Relaxed point defects in Sc2Si2O7 (C2/m)

Each is one defect in a periodic cell, named by the atoms that it adds and removes. Nearby atoms may have rearranged, and its site needn't be the most stable one. Unless it was free, the lattice is the bulk crystal's, which may come from another functional.

One interstitial F atom (FO56Sc16Si16, charge +1), loosely relaxed in r2SCAN:
89
Lattice="-6.3488 0 7.9351 -6.3525 -8.4995 -1.4406 6.3525 -8.4995 1.4406" pbc="T T T"
O -4.682 -11.41 -0.057
O -4.64 -5.58 -0.062
Sc 0 -14.406 0.045
Sc -0.005 -11.17 0.007
Sc -0.022 -5.843 -0.001
Sc -0.015 -2.612 0.023
O -3.857 -8.52 0.41
O -6.659 -7.909 0.352
O -1.734 -15.499 0.581
O -1.586 -1.349 0.619
O -1.482 -9.855 0.659
O -1.482 -7.168 0.658
O -0.666 -12.773 1.177
O -0.683 -4.241 1.165
F -6.129 -8.976 1.332
O 1.67 -11.406 1.396
O 1.66 -5.581 1.374
O -3.168 -12.741 1.617
Si -1.381 -8.511 1.553
O -3.176 -4.23 1.649
Si -4.309 -8.575 1.953
O 2.646 -8.489 2.017
Si 1.766 -12.753 2.32
Si 1.759 -4.245 2.314
Si -1.757 -12.763 2.386
O 0.008 -8.508 2.363
Si -1.751 -4.248 2.392
O -4.623 -9.983 2.692
O -2.629 -8.505 2.677
O -4.777 -7.199 2.659
Si 4.444 -8.436 2.805
Si 1.423 -8.507 3.148
Sc -6.325 -11.129 3.249
Sc -6.349 -5.907 3.228
O -1.698 -14.088 3.332
O -1.654 -11.423 3.324
O -1.672 -5.6 3.312
O -1.657 -2.919 3.328
O 0.684 -12.784 3.536
O 0.686 -4.253 3.537
O -10.207 -8.521 3.701
O -7.845 -9.861 3.912
O -7.85 -7.174 3.916
Sc -3.175 -15.388 4.017
O 1.501 -9.857 4.039
Sc -3.159 -1.64 3.997
Sc -3.129 -10.244 4.141
O 1.494 -7.163 4.051
Sc -3.157 -6.819 4.079
O 3.83 -8.514 4.302
O -7.014 -12.727 4.386
O -7.008 -4.287 4.401
O -4.678 -2.913 4.64
O -4.694 -14.115 4.655
O -4.687 -11.436 4.713
Sc 0.033 -11.169 4.697
Sc 0.016 -5.856 4.698
O -4.679 -5.593 4.662
Si -7.769 -8.519 4.836
Si -11.273 -8.498 4.924
O -3.816 -8.519 5.144
O -1.444 -9.846 5.386
O -1.481 -7.174 5.353
O -6.328 -8.532 5.547
Si -4.609 -12.798 5.604
Si -8.09 -12.736 5.6
Si -8.086 -4.278 5.616
Si -4.611 -4.24 5.577
O -8.835 -8.518 6.062
O -3.16 -12.776 6.306
Si -4.932 -8.517 6.334
Si -1.407 -8.498 6.31
O -3.176 -4.256 6.312
O -8.013 -11.415 6.548
O -8.018 -5.606 6.555
O -5.674 -12.798 6.825
O -5.683 -4.229 6.795
O -0.012 -8.463 7.099
Sc -9.528 -10.142 7.186
Sc -9.528 -6.888 7.194
O -4.818 -15.647 7.275
O -4.864 -9.84 7.289
O -4.888 -7.166 7.254
O -4.853 -1.342 7.287
O -2.524 -8.501 7.496
O -1.653 -5.594 7.93
O -1.676 -11.425 7.971
Sc -3.217 -6.784 8.511
Sc -3.182 -10.176 8.595

One interstitial F atom (FO56Sc16Si16, atomic moments summing to 0.9 μB), loosely relaxed in r2SCAN:
89
Lattice="-6.3488 0 7.9351 -6.3525 -8.4995 -1.4406 6.3525 -8.4995 1.4406" pbc="T T T"
Sc -3.187 -6.892 -0.719
O -4.683 -11.417 -0.069
O -4.556 -5.513 -0.094
Sc -0.004 -11.168 0.007
Sc -0.038 -5.852 -0.003
Sc 0.002 -2.613 0.003
Sc 0.003 -14.425 0.053
O -6.402 -7.459 0.093
O -3.991 -8.55 0.414
O -1.425 -1.214 0.646
Sc 3.158 -10.092 0.735
O -1.513 -9.851 0.665
O -1.506 -7.188 0.67
O -0.66 -12.781 1.18
O -0.692 -4.238 1.154
O 1.646 -11.363 1.415
O 1.644 -5.574 1.365
F -6.293 -9.264 1.515
O -3.165 -12.736 1.614
Si -1.446 -8.521 1.605
O -3.174 -4.147 1.661
O 2.406 -8.497 1.831
Si -4.7 -8.707 1.857
O 4.447 -6.999 2.152
Si 1.778 -12.718 2.315
Si 1.761 -4.249 2.312
Si -1.752 -12.759 2.385
Si -1.747 -4.249 2.393
O -0.094 -8.534 2.477
O -4.527 -10.104 2.666
O -2.633 -8.503 2.736
O -4.941 -7.329 2.675
Si 4.909 -8.358 2.984
Si 1.396 -8.51 3.101
Sc -6.306 -11.117 3.233
Sc -6.37 -5.903 3.245
O -1.701 -14.072 3.349
O -1.624 -11.424 3.324
O -1.69 -5.614 3.289
O -1.647 -2.938 3.346
O 0.697 -12.8 3.534
O 0.681 -4.265 3.529
O -10.201 -8.526 3.664
O -7.858 -9.873 3.926
O -7.872 -7.174 3.932
Sc -3.178 -15.386 3.976
O 1.554 -9.849 4.024
O 1.51 -7.177 4.034
Sc -3.178 -6.9 4.002
Sc -3.126 -1.631 3.957
Sc -3.102 -10.218 4.115
O 3.973 -8.484 4.295
O -7.018 -12.743 4.389
O -7.005 -4.254 4.421
O -4.676 -14.093 4.637
O -4.683 -5.614 4.616
O -4.62 -2.938 4.634
O -4.694 -11.416 4.718
Sc 0.067 -11.163 4.692
Sc 0.012 -5.866 4.688
Si -7.781 -8.527 4.839
Si -11.245 -8.472 4.907
O -3.816 -8.533 5.154
O -1.495 -7.173 5.335
O -1.391 -9.838 5.399
O -6.33 -8.553 5.533
Si -8.084 -12.789 5.616
Si -4.601 -12.779 5.602
Si -4.589 -4.279 5.561
Si -8.091 -4.249 5.638
O -8.833 -8.531 6.079
O -3.151 -12.741 6.306
Si -4.94 -8.529 6.332
Si -1.391 -8.482 6.309
O -3.176 -4.365 6.336
O -8.04 -11.456 6.559
O -8.023 -5.597 6.558
O -5.668 -12.786 6.822
O -5.677 -4.241 6.773
O -0.001 -8.387 7.11
O -4.745 -15.605 7.223
Sc -9.526 -10.148 7.202
O -4.912 -7.165 7.232
O -4.861 -9.848 7.286
O -4.846 -1.325 7.265
O -2.509 -8.5 7.492
O -1.685 -11.411 8.024
O -1.63 -5.64 7.964
Sc -3.258 -6.839 8.553

One interstitial F atom (FO112Sc32Si32, charge -1), relaxed in r2SCAN:
177
Lattice="12.7051 0 2.8813 -6.3488 -8.4995 7.9351 6.3488 -8.4995 -7.9351" pbc="T T T"
O 8.846 -8.505 -6.066
O 6.338 -8.565 -5.63
Si 7.753 -8.522 -4.863
Si 11.275 -8.531 -4.898
O 15.21 -8.514 -4.676
O 4.688 -11.413 -4.642
O 4.654 -5.606 -4.642
O 12.697 -8.595 -4.148
O 7.851 -9.853 -3.921
O 7.827 -7.184 -3.938
O 10.195 -8.497 -3.678
Si 17.621 -8.537 -3.52
Si 14.15 -8.533 -3.448
Sc 6.329 -5.9 -3.256
O 11.025 -11.403 -3.191
Sc 6.353 -11.136 -3.249
O 11.008 -5.584 -3.179
O 2.503 -8.519 -2.819
O 4.848 -9.854 -2.586
O 4.83 -7.185 -2.592
Sc 9.522 -10.12 -2.528
O 14.236 -9.857 -2.49
O 14.198 -7.186 -2.509
Sc 9.511 -6.89 -2.516
O 16.556 -8.52 -2.282
O 5.673 -12.747 -2.081
O 5.657 -4.28 -2.092
O 8.014 -11.394 -1.858
O 7.925 -5.711 -1.858
Sc 12.712 -11.112 -1.824
Sc 12.699 -5.879 -1.823
Si 4.917 -8.517 -1.653
O 3.176 -12.739 -1.623
Si 1.433 -8.517 -1.592
O 3.176 -4.299 -1.623
O 8.847 -8.511 -1.363
O 11.217 -7.186 -1.164
Sc 15.888 -10.13 -1.11
O 11.204 -9.847 -1.145
Sc 15.869 -6.908 -1.118
Si 4.595 -12.74 -0.863
Si 8.1 -12.733 -0.925
O 6.343 -8.513 -0.904
Si 8.122 -4.376 -0.925
Si 4.595 -4.279 -0.867
O 12.036 -12.722 -0.658
O 1.503 -9.855 -0.659
O 1.521 -7.186 -0.653
O 12.011 -4.25 -0.654
O 1.463 -1.322 -0.671
O 1.58 -15.624 -0.631
O 14.383 -11.401 -0.428
O 3.846 -8.519 -0.427
O 14.372 -5.611 -0.442
O 9.528 -12.714 -0.182
Si 11.29 -8.508 -0.216
O 9.528 -4.727 -0.183
F 9.529 -2.219 -0.181
Si 7.764 -8.508 -0.148
Sc 0.011 -14.373 -0.012
Sc -0.002 -11.136 0.005
Sc 0.021 -5.901 0.01
O 4.675 -14.07 0.079
O 4.673 -11.401 0.065
O 4.684 -5.61 0.078
O 4.66 -2.929 0.05
O 7.02 -12.722 0.295
O 7.045 -4.25 0.29
Si 14.462 -12.74 0.5
O 12.711 -8.514 0.541
Si 14.461 -4.279 0.504
Si 10.956 -12.733 0.562
Si 10.933 -4.376 0.561
Sc 3.194 -15.378 0.745
Sc 3.168 -10.129 0.746
Sc 3.155 -1.63 0.712
O 7.878 -15.518 0.757
O 7.851 -9.846 0.782
O 7.838 -7.186 0.8
Sc 3.186 -6.907 0.754
O 7.591 -1.121 0.867
O 10.207 -8.511 1
O -0.673 -12.762 1.153
O -0.653 -4.279 1.169
O 1.687 -14.085 1.39
O 1.662 -11.412 1.398
O 1.696 -5.606 1.397
O 1.663 -2.923 1.374
Sc 6.324 -2.617 1.431
Sc 6.348 -14.33 1.473
O 11.03 -14.059 1.507
O 11.042 -11.395 1.495
Sc 6.343 -11.112 1.461
Sc 6.356 -5.878 1.459
O 11.13 -5.711 1.494
O 11.001 -3.098 1.577
O 13.383 -12.747 1.718
O 13.399 -4.28 1.729
O 2.5 -8.52 1.918
Sc 9.512 -1.655 1.885
O 4.884 -15.685 2.112
O 4.821 -9.855 2.125
O 4.858 -7.186 2.146
O 4.785 -1.375 2.119
Sc 9.533 -15.37 2.167
Sc 9.533 -10.12 2.164
Sc 9.544 -6.89 2.153
Si 1.752 -12.753 2.326
Si 1.747 -4.256 2.312
Si -1.746 -12.754 2.378
O 0.013 -8.564 2.387
Si -1.75 -4.254 2.365
O 5.665 -12.715 2.635
O 5.674 -4.248 2.592
O 8.022 -14.076 2.845
O 8.03 -11.403 2.828
O 8.048 -5.583 2.815
O 8.043 -2.907 2.751
Sc 12.673 -2.666 2.865
O 3.17 -12.734 3.084
Si 4.906 -8.531 3.085
O 3.169 -4.232 3.067
Si 1.435 -8.536 3.157
O -1.661 -11.422 3.316
O 8.861 -8.497 3.315
O -1.684 -5.587 3.301
O 11.222 -15.662 3.532
O 0.654 -12.778 3.521
O 0.674 -4.262 3.537
O 11.191 -1.347 3.452
O 11.205 -9.853 3.558
O 11.228 -7.184 3.574
Si 8.125 -4.219 3.714
Si 8.109 -12.737 3.764
O 6.358 -8.593 3.786
Si 4.597 -4.238 3.807
Si 4.582 -12.719 3.858
Sc -3.153 -10.129 3.979
O 1.485 -7.162 4.041
O 1.516 -9.846 4.12
O 3.846 -8.514 4.313
O 9.537 -12.73 4.504
Si 7.781 -8.531 4.535
Si 11.303 -8.522 4.5
O 9.536 -4.237 4.489
Sc 0.034 -11.164 4.707
Sc -0.009 -5.873 4.702
O 4.685 -5.577 4.727
O 4.664 -11.406 4.821
O 7.041 -4.216 4.936
O 7.032 -12.748 4.98
O -3.853 -8.511 5.127
O -1.577 -7.124 5.323
O -1.462 -9.821 5.361
Sc 3.174 -6.87 5.405
O 7.922 -9.875 5.452
O 7.823 -7.185 5.46
Sc 3.195 -10.154 5.687
O 10.209 -8.504 5.702
O 1.705 -11.596 5.996
Sc 6.383 -11.116 6.141
Sc 6.359 -5.831 6.099
O 1.677 -5.559 6.064
Si -1.444 -8.458 6.256
Si -4.903 -8.457 6.37
O 2.479 -8.427 6.607
O 5.117 -9.62 6.707
O 4.828 -7.018 6.815
Sc 9.513 -6.878 6.828
O -0.009 -8.265 6.953
O 8.047 -11.429 7.522
O -2.495 -8.511 7.499
O 8.033 -5.571 7.493
Si 4.999 -8.36 7.719
Si 1.359 -8.361 7.789
O 6.367 -8.26 8.555
O 3.879 -8.427 8.9
